Relaxed surfaces of LaPd2Hg3 (P6/mmm)

Miller indices refer to the conventional cell with roughly a = 5.8 Å, c = 4.7 Å. A slab's termination, or an adsorbate's site, needn't be the most stable one. Unless it was free, the lattice is the bulk crystal's, which may come from another functional.

A (10-10) slab (18 Hg, 6 La and 12 Pd atoms), relaxed in r2SCAN with the first 16 atoms held:
36
Lattice="5.7736 0 0 0 9.1517 0 0 0 30.6403" pbc="T T F"
Hg 1.443 2.288 12.82
Hg 4.33 2.288 12.82
Hg 1.443 6.864 12.82
Hg 4.33 6.864 12.82
Pd 2.887 0 13.653
Pd 2.887 4.576 13.653
La 0 0 15.32
Hg 2.887 2.288 15.32
La 0 4.576 15.32
Hg 2.887 6.864 15.32
Pd 2.887 0 16.987
Pd 2.887 4.576 16.987
Hg 1.443 2.288 17.82
Hg 4.33 2.288 17.82
Hg 1.443 6.864 17.82
Hg 4.33 6.864 17.82
Hg 1.982 2.288 8.349
Hg 1.982 6.864 8.349
Pd 0.618 0 9.201
Pd 0.618 4.576 9.201
Hg 5.01 2.288 9.819
Hg 5.01 6.864 9.819
La 2.897 0 10.651
La 2.897 4.576 10.651
Pd 0.021 0 12.166
Pd 0.021 4.576 12.166
Pd 0.021 0 18.474
Pd 0.021 4.576 18.474
La 2.897 0 19.99
La 2.897 4.576 19.99
Hg 5.01 2.288 20.821
Hg 5.01 6.864 20.821
Pd 0.618 0 21.44
Pd 0.618 4.576 21.44
Hg 1.982 2.288 22.291
Hg 1.982 6.864 22.291

A (10-10) slab (9 Hg, 3 La and 6 Pd atoms), relaxed in r2SCAN with the first 6 atoms held:
18
Lattice="4.5759 0 0 0 5.7736 0 0 0 28.9736" pbc="T T F"
Pd 0 0 12.82
Hg 2.288 1.443 13.653
Hg 2.288 4.33 13.653
Pd 0 2.887 14.487
La 0 0 16.154
Hg 2.288 2.887 16.154
Hg 2.288 1.418 8.448
Hg 2.288 4.356 8.448
Pd 0 2.887 8.582
Pd 0 0 9.471
Hg 2.288 0 11.097
La 0 2.887 11.262
Pd 0 2.887 17.774
Hg 2.288 1.44 18.723
Hg 2.288 4.334 18.723
Pd 0 0 19.331
La 0 2.887 20.714
Hg 2.288 0 21.468

A (11-21) slab (30 Hg, 10 La and 20 Pd atoms), relaxed in r2SCAN with the first 14 atoms held:
60
Lattice="7.367 0 0 -1.1596 14.6884 0 0 0 27.8477" pbc="T T F"
Hg 5.395 1.823 12.703
Hg 4.815 9.167 12.703
Hg 3.132 0.51 13.924
Pd 0.58 1.734 13.924
La 2.842 4.182 13.924
Hg 6.526 4.182 13.924
Pd 5.105 6.63 13.924
Hg 2.552 7.854 13.924
Pd 0 9.078 13.924
La 2.262 11.526 13.924
Hg 5.946 11.526 13.924
Pd 4.525 13.974 13.924
Hg 0.29 6.54 15.145
Hg -0.29 13.885 15.145
Hg -0.743 14.274 7.688
Hg 1.51 5.413 8.329
Hg 1.314 12.216 8.286
Hg 0.158 2.304 8.921
Hg 3.841 14.173 8.878
Hg 4.719 6.982 8.955
Hg -0.302 9.463 9.004
Pd 2.466 0.631 9.238
Pd 5.847 12.116 9.24
Pd 6.363 4.796 9.307
Pd 2.025 7.94 9.291
La 3.983 3.089 9.531
La 3.63 10.305 9.552
Hg 0.722 3.865 11.385
Hg 3.02 6.345 11.376
La -0.284 7.083 11.406
Hg 0.135 11.276 11.365
Hg 2.332 13.665 11.359
La -0.942 14.463 11.362
Pd 2.593 1.885 11.672
Pd 5.063 4.554 11.695
Pd 1.977 9.26 11.69
Pd 4.522 12.026 11.669
Pd 0.622 3.81 16.152
Pd 3.091 6.479 16.175
Pd 0.003 11.026 16.178
Pd 2.548 13.792 16.158
La 5.968 1.28 16.442
Hg 2.664 2.019 16.472
Hg 4.962 4.498 16.462
La 5.466 8.589 16.486
Hg 2.193 9.387 16.489
Hg 4.39 11.776 16.483
La 1.701 5.275 18.317
La 0.895 12.746 18.295
Pd 6.689 3.568 18.541
Pd 3.659 0.423 18.557
Pd 3.218 7.733 18.61
Pd 6.045 10.936 18.608
Hg 4.827 13.588 18.844
Hg 0.966 1.381 18.893
Hg 5.526 6.059 18.927
Hg 0.684 8.879 18.97
Hg 4.174 2.951 19.518
Hg 3.211 10.836 19.562
Hg 5.268 8.778 20.16

A (11-20) slab (15 Hg, 5 La and 10 Pd atoms), relaxed in r2SCAN with the first 12 atoms held:
30
Lattice="4.5759 0 0 0 10.0002 0 0 0 28.6306" pbc="T T F"
Hg 2.288 2.5 12.15
Hg 2.288 7.5 12.15
La 0 0 13.594
Pd 0 3.333 13.594
Hg 2.288 5 13.594
Pd 0 6.667 13.594
Hg 2.288 2.5 15.037
Hg 2.288 7.5 15.037
Hg 2.288 0 16.48
Pd 0 1.667 16.48
La 0 5 16.48
Pd 0 8.334 16.48
Hg 2.288 5 7.871
La 0 0 8.286
Pd 0 3.576 8.444
Pd 0 6.424 8.444
Hg 2.288 2.167 8.829
Hg 2.288 7.833 8.829
Pd 0 1.683 10.737
Pd 0 8.317 10.737
Hg 2.288 0 10.874
La 0 5 10.888
Hg 2.288 2.705 17.883
Hg 2.288 7.295 17.883
La 0 0 19.013
Pd 0 3.52 19.18
Pd 0 6.48 19.18
Hg 2.288 5 19.927
Hg 2.288 1.911 20.732
Hg 2.288 8.089 20.732

A (21-30) slab (18 Hg, 6 La and 12 Pd atoms), relaxed in r2SCAN with the first 15 atoms held:
36
Lattice="4.5759 0 0 0 15.2756 0 0 0 26.3492" pbc="T T F"
Hg 2.288 3.273 10.97
La 0 10.911 10.97
Pd 0 7.638 11.6
Hg 2.288 6.001 11.915
Hg 2.288 13.639 11.915
Pd 0 4.364 12.23
La 0 1.091 12.86
Hg 2.288 8.729 12.86
Pd 0 13.093 13.49
Hg 2.288 3.819 13.805
Hg 2.288 11.457 13.805
Pd 0 9.82 14.12
La 0 6.547 14.749
Hg 2.288 14.184 14.749
Pd 0 3.273 15.379
Hg 2.288 3.246 7.912
Hg 2.288 10.232 8.091
Pd 0 11.756 8.39
Hg 2.288 13.147 8.879
Pd 0 8.964 8.957
La 0 5.329 9.423
Hg 2.288 7.581 9.484
Hg 2.288 0.559 9.792
Pd 0 2.08 10.08
Pd 0 14.201 10.354
Hg 2.288 1.626 15.594
Pd 0 0.003 15.877
Hg 2.288 9.677 16.095
La 0 12.1 16.263
Pd 0 8.391 16.83
Hg 2.288 4.018 17.348
Pd 0 5.521 17.324
Hg 2.288 7.035 17.562
Hg 2.288 14.778 18.002
La 0 1.844 18.05
Hg 2.288 11.764 18.649
